Relaxed structures: InTi on amorphous SiO2

The learned potential PET-MAD made the oxide and the electrode by melting and quenching. DFT then relaxed the atoms toward forces of 0.1 eV/Å.

A periodic stack of oxide and electrode (In28O68Si34Ti28), relaxed in r2SCAN:
158
Lattice="10.5 0 0 0 10.5 0 0 0 27.1643" pbc="T T T"
O 6.6 7.274 0.073
O 4.956 5.176 0.383
Si 3.208 8.318 0.452
Si 4.817 3.614 0.772
O 9.013 3.755 0.799
O 6.334 3.042 0.862
Si 10.405 4.606 0.94
Si 5.569 6.515 1.054
O 6.918 9.723 1.136
O 1.219 3.71 1.252
O 4.347 7.543 1.297
O 2.472 9.331 1.458
Si 7.787 3.026 1.598
O 8.206 1.48 1.785
O 2.112 1.39 1.948
O 3.836 3.469 2.064
Si 2.283 2.97 2.219
O 10.165 5.62 2.177
Si 7.659 0.051 2.306
O 6.41 6.098 2.374
Si 2.228 10.421 2.606
O 8.886 9.646 2.806
O 7.517 3.755 3.026
O 0.899 10.007 3.4
O 6.624 0.325 3.515
Si 7.045 5.208 3.573
Si 9.961 6.101 3.703
O 3.417 10.499 3.703
O 1.931 3.316 3.755
O 10.308 7.66 3.777
Si 10.066 9.231 3.816
O 8.406 5.885 4.157
O 4.42 7.311 4.254
O 5.85 5.046 4.675
O 0.541 5.372 4.668
O 10.22 1.683 4.928
Si 1.755 4.354 4.975
Si 6.394 0.181 5.106
Si 4.562 5.921 5.149
Si 3.54 0.227 5.303
O 3.183 5.081 5.256
O 9.642 9.64 5.335
O 6.175 9.091 5.444
O 5.007 0.935 5.521
Si 4.806 8.217 5.595
O 7.718 0.819 5.849
Si 9.329 0.638 5.851
O 2.264 1.028 5.874
O 3.626 9.253 5.998
Si 0.899 1.868 6.092
O 1.293 3.425 6.238
O 4.909 6.835 6.501
O 10.327 1.068 7.166
In 6.99 1.033 8.835
In 7.544 8.604 8.765
In 8.328 3.428 8.925
In 2.81 4.798 9.132
Ti 9.169 6.185 9.153
In 2.555 1.878 9.369
Ti 10.252 1.069 9.471
In 6.226 6.042 9.591
In 10.397 8.766 9.647
In 3.692 7.496 9.819
In 4.749 10.214 9.955
In 5.41 3.232 10.168
Ti 0.068 3.999 10.421
Ti 1.136 6.503 10.918
Ti 2.091 9.803 11.02
Ti 8.064 4.876 11.443
In 7.618 10.202 11.412
Ti 8.878 7.333 11.614
Ti 1.205 1.68 11.784
Ti 8.954 2.309 11.828
Ti 6.098 7.83 11.89
Ti 3.889 1.644 12.13
In 2.446 4.226 12.055
Ti 4.898 5.436 12.421
Ti 10.104 10.192 12.568
In 3.259 7.717 12.707
In 6.34 2.993 13.123
Ti 10.379 4.642 13.218
In 0.508 7.745 13.453
In 5.227 10.178 13.592
Ti 7.293 5.999 13.754
Ti 2.21 10.36 13.801
Ti 7.932 8.494 13.995
Ti 7.886 0.803 14.237
In 0.006 1.869 14.226
Ti 2.972 2.771 14.454
Ti 5.149 7.45 14.732
Ti 2.545 5.499 14.755
Ti 8.353 3.873 15.06
Ti 5.197 4.731 15.162
Ti 9.816 6.259 15.499
Ti 9.953 9.738 15.462
Ti 0.665 3.861 16.016
In 5.949 2.062 16.11
In 1.924 8.232 16.091
In 3.97 10.467 16.32
Ti 7.239 6.668 16.37
In 6.827 9.562 16.433
In 1.495 1.18 16.768
In 9.055 1.64 16.875
Ti 3.414 3.462 17.03
In 4.272 6.411 17.252
In 1.558 5.71 17.723
In 9.343 8.151 17.689
In 8.998 4.772 17.774
In 6.213 4.301 18.012
O 10.222 7.68 20.021
O 0.58 2.243 20.623
O 0.09 5.025 20.866
O 1.329 10.016 20.908
Si 10.075 6.507 21.243
Si 0.284 8.77 21.167
Si 1.25 1.054 21.547
Si 10.498 3.515 21.492
O 9.428 9.44 21.744
O 8.961 3.188 21.789
O 8.584 6.409 21.873
O 2.611 1.778 22.106
O 0.58 7.469 22.169
O 6.409 3.016 22.438
O 3.427 7.079 22.517
O 6.223 7.533 22.607
O 8.082 0.846 22.747
Si 7.912 2.433 22.739
O 0.266 0.863 22.839
O 0.867 3.568 22.871
O 3.287 4.446 22.897
Si 9.414 10.479 22.978
Si 2.402 3.086 23.1
Si 7.532 6.685 23.085
Si 4.767 7.619 23.321
O 6.913 5.342 23.707
Si 3.204 5.885 23.662
Si 6.519 3.811 23.893
O 4.556 9.114 23.881
O 7.91 3.013 24.289
O 8.307 7.442 24.273
O 9.466 9.781 24.409
O 4.542 6.439 24.477
O 2.756 2.57 24.586
O 1.967 5.853 24.709
O 5.252 3.503 24.809
O 4.714 0.893 25.128
Si 9.303 8.358 25.146
Si 4.183 2.391 25.32
O 0.227 7.658 25.328
Si 4.84 9.802 25.315
O 6.351 9.456 25.762
Si 1.169 6.521 25.966
O 3.817 9.214 26.414
O 8.687 8.658 26.609
O 0.251 5.428 26.746
O 3.988 2.738 26.869
O 2.182 7.222 27.013
Si 7.13 8.781 27.006

A periodic stack of oxide and electrode (In28O68Si34Ti28), relaxed in r2SCAN:
158
Lattice="10.5 0 0 0 10.5 0 0 0 27.9536" pbc="T T T"
O 4.813 1.528 0.104
O 7.727 8.314 0.831
Si 9.141 7.524 0.874
Si 6.25 8.899 1.041
O 2.735 0.295 1.097
O 10.11 8.625 1.51
Si 5.386 1.351 1.602
O 6.146 10.424 1.679
O 9.398 6.168 1.756
O 5.632 7.791 2.025
O 6.025 2.782 2.147
O 0.553 0.323 2.264
O 1.535 6.015 2.347
O 3.741 4.4 2.414
Si 2.128 0.672 2.587
O 4.093 1.63 2.671
Si 10.081 9.661 2.727
Si 0.002 5.632 2.837
Si 4.644 3.185 2.998
O 10.445 4.027 3.057
Si 2.892 5.604 3.154
O 8.621 10.259 3.202
O 1.723 2.112 3.306
O 3.905 6.804 3.522
Si 5.415 7.382 3.548
O 2.699 10.068 3.665
Si 0.389 2.77 3.994
O 0.175 8.927 4.037
O 9.51 1.95 4.255
O 6.443 6.313 4.269
O 10.137 6.285 4.271
O 5.637 8.735 4.424
Si 8.535 0.685 4.56
O 4.841 3.474 4.551
O 2.341 5.126 4.572
O 6.986 1.102 4.943
Si 2.976 10.057 5.267
O 4.102 0.757 5.413
O 0.944 3.156 5.487
Si 0.067 9.333 5.597
O 9.271 10.326 5.756
Si 5.653 0.984 5.939
Si 1.817 4.449 5.921
Si 6.781 6.148 5.88
Si 9.988 6.397 5.872
Si 5.351 8.737 6.036
O 3.713 8.79 6.028
O 1.484 10.084 5.975
Si 4.819 3.734 6.158
O 8.392 6.032 6.181
O 5.911 4.897 6.447
O 10.284 7.926 6.371
O 0.675 5.466 6.561
O 6.116 7.448 6.635
O 3.269 4.067 6.654
O 5.944 10.084 6.734
O 5.474 2.367 6.777
In 9.55 2.36 9.325
In 8.371 9.694 9.324
In 0.865 10.319 9.634
In 3.634 0.806 9.707
In 1.826 3.821 9.939
In 6.686 1.601 10.136
In 5.467 8.966 10.307
In 9.615 5.448 10.444
In 1.643 6.745 10.577
In 6.92 4.529 10.663
In 4.505 6.372 11.069
Ti 4.491 3.182 11.27
Ti 7.421 7.242 11.465
In 9.984 8.56 11.614
Ti 2.537 9.089 11.848
In 9.941 1.063 12.11
Ti 2.263 1.62 12.119
Ti 4.884 0.557 12.221
Ti 7.521 10.033 12.315
In 0.167 3.792 12.632
Ti 2.768 4.763 12.768
Ti 6.881 2.372 13.027
Ti 5.54 8.294 13.244
Ti 5.543 5.034 13.288
In 8.321 5.285 13.57
Ti 0.399 6.763 13.58
Ti 4.141 2.666 13.902
Ti 3.019 7.188 14.007
Ti 0.74 9.428 14.132
Ti 3.204 10.427 14.149
Ti 8.216 8.226 14.194
Ti 6.062 0.104 14.672
Ti 1.461 2.039 14.746
In 8.837 0.602 14.79
Ti 1.279 4.879 15.129
In 9.434 3.345 15.537
Ti 6.491 3.622 15.504
Ti 6.453 6.546 15.511
Ti 4.015 4.883 15.63
Ti 9.277 6.516 16.041
In 4.326 8.615 16.108
Ti 1.493 7.429 16.213
Ti 4.582 1.548 16.426
In 1.966 0.029 16.816
Ti 7.122 8.876 16.838
In 9.903 9.169 16.938
Ti 2.316 2.996 17.267
In 7.302 1.401 17.398
Ti 5.031 3.731 17.949
In 7.714 4.91 17.886
In 10.268 1.812 18.048
In 0.118 4.998 18.004
In 2.838 5.732 18.143
In 5.519 6.82 18.295
In 5.258 9.873 18.845
In 3.369 1.429 19.287
O 9.079 8.751 20.479
O 1.47 8.03 21.069
O 7.039 7.214 21.335
Si 0.011 8.695 21.356
O 0.35 10.271 21.524
O 4.28 7.787 21.622
O 2.667 5.798 21.74
Si 8.213 8.249 21.809
Si 2.695 7.406 21.946
O 5.233 5.333 22
Si 5.616 6.922 22.098
O 0.955 2.127 22.453
O 3.243 3.464 22.646
Si 3.768 4.984 22.627
O 9.678 7.891 22.557
Si 0.483 0.638 22.856
O 7.451 9.201 22.915
Si 1.817 3.148 23.366
O 2.432 7.701 23.531
O 0.965 4.497 23.719
O 5.907 7.291 23.655
O 9.663 0.551 23.856
O 1.424 10.385 23.992
O 3.803 5.584 24.146
Si 6.763 8.534 24.254
O 2.138 2.438 24.775
Si 2.997 6.841 24.806
O 9.857 6.163 25.037
Si 0.142 10.404 25.041
O 5.736 9.486 25.078
Si 0.622 5.152 25.184
O 7.901 7.965 25.255
O 10.284 8.932 25.579
O 1.821 6.138 25.673
Si 9.391 7.564 25.743
O 3.835 7.799 25.794
Si 1.276 2.406 26.144
O 0.33 1.062 26.176
O 0.489 3.85 26.2
Si 4.627 9.142 26.236
O 3.558 10.343 26.518
O 2.371 2.188 27.306
O 9.468 7.173 27.303
O 5.434 8.878 27.61
Si 3.332 0.945 27.7
